Relaxed structures: I4/mmm La2O2Te(101) on P63/mmc Sc2O2S(0001)

3 cells of La2O2Te(101) on 8 of Sc2O2S(0001), with [13-1] along [5-4-10]; the film is strained by +3.0% and −1.0% in the plane and −0.4% along its normal. The learned potential PET-MAD placed the film on the substrate, for up to three pairs of terminations. DFT then relaxed up to 6 Å on each side of the interface, with the rest of the substrate held and the rest of the film rigid, and the same atoms of each slab alone.

The interface (30 La, 78 O, 24 S, 48 Sc and 15 Te atoms), relaxed in r2SCAN+rVV10:
195
Lattice="-1.7637 9.1644 0 -8.8185 -3.0548 0 0 0 51.2" pbc="T T F"
O -8.821 -1.017 6.797
O -5.294 -1.017 6.797
O -7.058 2.037 6.797
O -3.53 2.038 6.797
O -8.821 5.092 6.797
O -5.294 5.092 6.797
O -1.766 5.092 6.797
O -3.53 8.147 6.797
Sc -7.059 -2.037 7.373
Sc -8.823 1.018 7.373
Sc -5.295 1.018 7.373
Sc -1.768 1.018 7.373
Sc -7.059 4.072 7.373
Sc -3.532 4.072 7.373
Sc -5.295 7.127 7.373
Sc -1.768 7.127 7.373
S -7.059 -0.001 9.156
S -3.531 -0.001 9.156
S -0.004 -0.001 9.156
S -8.822 3.054 9.156
S -5.295 3.054 9.156
S -1.768 3.054 9.156
S -7.059 6.108 9.156
S -3.531 6.109 9.156
Sc -7.058 -2.038 10.945
Sc -8.822 1.017 10.945
Sc -5.295 1.017 10.945
Sc -1.767 1.016 10.945
Sc -7.058 4.071 10.945
Sc -3.531 4.071 10.945
Sc -5.295 7.126 10.945
Sc -1.767 7.126 10.945
O -8.823 -1.019 11.46
O -5.295 -1.019 11.46
O -7.059 2.036 11.46
O -3.531 2.036 11.46
O -8.823 5.091 11.46
O -5.295 5.091 11.46
O -1.768 5.091 11.46
O -3.531 8.146 11.46
O -7.055 -2.036 13.091
O -8.818 1.018 13.091
O -5.291 1.018 13.091
O -1.764 1.018 13.091
O -7.055 4.073 13.091
O -3.527 4.073 13.091
O -5.291 7.128 13.091
O -1.764 7.128 13.091
Sc -8.818 -1.018 13.614
Sc -5.291 -1.018 13.614
Sc -7.055 2.037 13.614
Sc -3.527 2.037 13.614
Sc -8.818 5.091 13.614
Sc -5.291 5.091 13.614
Sc -1.764 5.091 13.614
Sc -3.527 8.146 13.614
S -7.055 0 15.407
S -3.527 0 15.407
S 0 0 15.407
S -8.818 3.055 15.407
S -5.291 3.055 15.407
S -1.764 3.055 15.407
S -7.055 6.11 15.407
S -3.527 6.11 15.407
Sc -8.818 -1.018 17.2
Sc -5.291 -1.018 17.2
Sc -7.055 2.037 17.2
Sc -3.527 2.037 17.2
Sc -8.818 5.091 17.2
Sc -5.291 5.091 17.2
Sc -1.764 5.091 17.2
Sc -3.527 8.146 17.2
O -7.055 -2.036 17.723
O -8.818 1.018 17.723
O -5.291 1.018 17.723
O -1.764 1.018 17.723
O -7.055 4.073 17.723
O -3.527 4.073 17.723
O -5.291 7.128 17.723
O -1.764 7.128 17.723
O -5.292 5.092 19.342
O -1.754 5.082 19.345
O -3.517 8.147 19.339
O -8.822 -1.019 19.352
O -5.293 -1.017 19.355
O -7.057 2.033 19.358
O -3.53 2.039 19.356
O -8.82 5.092 19.35
Sc -1.757 7.126 19.839
Sc -7.053 -2.026 19.874
Sc -8.806 1.007 19.853
Sc -5.29 1.016 19.925
Sc -1.777 1.009 19.87
Sc -7.043 4.072 19.869
Sc -3.54 4.067 19.855
Sc -5.291 7.141 19.851
S -7.064 6.09 21.645
S -3.493 6.085 21.597
S -8.81 -3.021 21.67
S -7.028 -0.009 21.71
S -3.519 0.009 21.665
S -5.324 3.041 21.699
S -1.776 3.044 21.664
S -8.814 3.058 21.655
Sc -8.858 1.027 23.309
Sc -5.226 7.075 23.255
Sc -1.754 7.176 23.338
Sc -3.568 4.02 23.389
Sc -7.027 -2.059 23.486
Sc -1.757 1.033 23.495
Sc -7.071 4.062 23.503
O -3.513 8.123 23.95
O -8.825 5.082 23.977
O -5.256 5.095 23.992
O -5.163 -1.245 24.124
O -8.766 -0.913 24.079
Sc -5.279 0.991 24.109
O -3.456 2.052 24.073
O -1.863 5.151 24.08
O -7.223 2.018 24.168
O -5.479 0.69 26.015
La -7.845 0.821 26.548
La -4.316 -1.401 26.601
La -2.535 5.786 26.624
O -9.066 2.69 26.829
O -3.835 7.679 26.864
Te -7.27 -2.333 27.717
Te -1.966 2.717 27.787
Te -5.519 4.7 27.815
O -3.983 -0.498 28.691
O -7.291 1.435 28.673
O -2.109 6.555 28.768
La -3.323 8.576 28.945
La -8.575 3.5 28.967
La -5.004 1.538 29.145
La -8.283 -0.082 30.326
La -2.991 5.022 30.343
La -6.546 7.05 30.343
O -5.918 -0.031 30.698
O -9.426 1.964 30.663
O -4.199 7.081 30.66
Te -2.563 1.688 31.653
Te -6.09 3.725 31.653
Te -9.618 5.761 31.653
O -8.016 0.394 32.632
O -2.725 5.485 32.632
O -6.252 7.522 32.632
La -5.67 0.385 33.005
La -9.197 2.421 33.005
La -3.906 7.513 33.005
La -8.914 -1.15 34.213
La -3.623 3.942 34.213
La -7.15 5.978 34.213
O -6.567 -1.167 34.591
O -1.276 3.924 34.591
O -4.803 5.961 34.591
Te -3.198 0.587 35.562
Te -6.726 2.624 35.562
Te -10.253 4.66 35.562
O -8.651 -0.707 36.541
O -3.36 4.384 36.541
O -6.888 6.421 36.541
La -6.306 -0.716 36.914
La -1.014 4.375 36.914
La -4.542 6.412 36.914
La -0.731 0.804 38.122
La -4.258 2.841 38.122
La -7.786 4.877 38.122
O -7.203 -2.268 38.5
O -1.911 2.823 38.5
O -5.439 4.86 38.5
Te -3.834 -0.514 39.472
Te -7.361 1.523 39.472
Te -2.07 6.614 39.472
O -0.464 1.259 40.438
O -3.992 3.295 40.438
O -7.519 5.332 40.438
La -6.911 -1.756 40.747
La -1.62 3.335 40.747
La -5.148 5.371 40.747
La -1.346 -0.264 42.106
La -4.873 1.773 42.106
La -8.401 3.81 42.106
O -2.513 1.786 42.364
O -6.04 3.822 42.364
O -9.568 5.859 42.364
Te -4.418 -1.513 43.372
Te -7.945 0.524 43.372
Te -2.654 5.615 43.372
O -0.876 0.547 44.327
O -4.403 2.583 44.327
O -7.93 4.62 44.327
La -2.126 2.462 44.452
La -5.654 4.498 44.452
La -9.181 6.535 44.452

The strained slab of I4/mmm La2O2Te(101) alone (30 La, 30 O and 15 Te atoms), relaxed in r2SCAN+rVV10:
75
Lattice="-1.7637 9.1644 0 -8.8185 -3.0548 0 0 0 32" pbc="T T F"
La -4.161 -1.374 7.093
La -7.688 0.662 7.093
La -2.398 5.754 7.093
O -5.41 0.535 7.199
O -8.937 2.572 7.2
O -3.646 7.663 7.199
Te -7.142 -2.466 8.2
Te -1.851 2.626 8.2
Te -5.378 4.662 8.2
O -3.764 -0.687 9.179
O -7.29 1.35 9.179
O -2 6.441 9.178
La -4.933 1.36 9.426
La -8.461 3.396 9.425
La -3.17 8.488 9.425
La -8.188 -0.203 10.792
La -2.897 4.888 10.792
La -6.424 6.925 10.792
O -5.812 -0.163 11.114
O -9.34 1.873 11.114
O -4.049 6.965 11.114
Te -2.447 1.589 12.087
Te -5.974 3.625 12.087
Te -9.502 5.662 12.087
O -7.9 0.294 13.066
O -2.609 5.385 13.066
O -6.136 7.422 13.066
La -5.554 0.285 13.439
La -9.082 2.322 13.439
La -3.791 7.413 13.439
La -8.798 -1.249 14.647
La -3.507 3.842 14.647
La -7.035 5.879 14.647
O -6.451 -1.267 15.025
O -1.16 3.825 15.025
O -4.688 5.861 15.025
Te -3.083 0.488 15.997
Te -6.61 2.524 15.997
Te -10.137 4.561 15.997
O -8.536 -0.807 16.976
O -3.245 4.285 16.976
O -6.772 6.321 16.976
La -6.19 -0.816 17.349
La -0.899 4.276 17.349
La -4.426 6.312 17.349
La -0.615 0.705 18.556
La -4.143 2.741 18.556
La -7.67 4.778 18.556
O -7.087 -2.368 18.935
O -1.796 2.724 18.935
O -5.323 4.76 18.935
Te -3.718 -0.613 19.906
Te -7.246 1.423 19.906
Te -1.955 6.515 19.906
O -0.349 1.159 20.872
O -3.876 3.196 20.872
O -7.403 5.232 20.872
La -6.796 -1.856 21.181
La -1.505 3.235 21.181
La -5.032 5.272 21.181
La -1.23 -0.363 22.541
La -4.758 1.673 22.541
La -8.285 3.71 22.541
O -2.397 1.686 22.799
O -5.925 3.723 22.799
O -9.452 5.759 22.799
Te -7.829 0.424 23.806
Te -2.538 5.515 23.806
Te -6.066 7.552 23.806
O -0.76 0.447 24.761
O -4.287 2.484 24.761
O -7.815 4.52 24.761
La -2.011 2.362 24.887
La -5.538 4.399 24.887
La -9.066 6.435 24.887
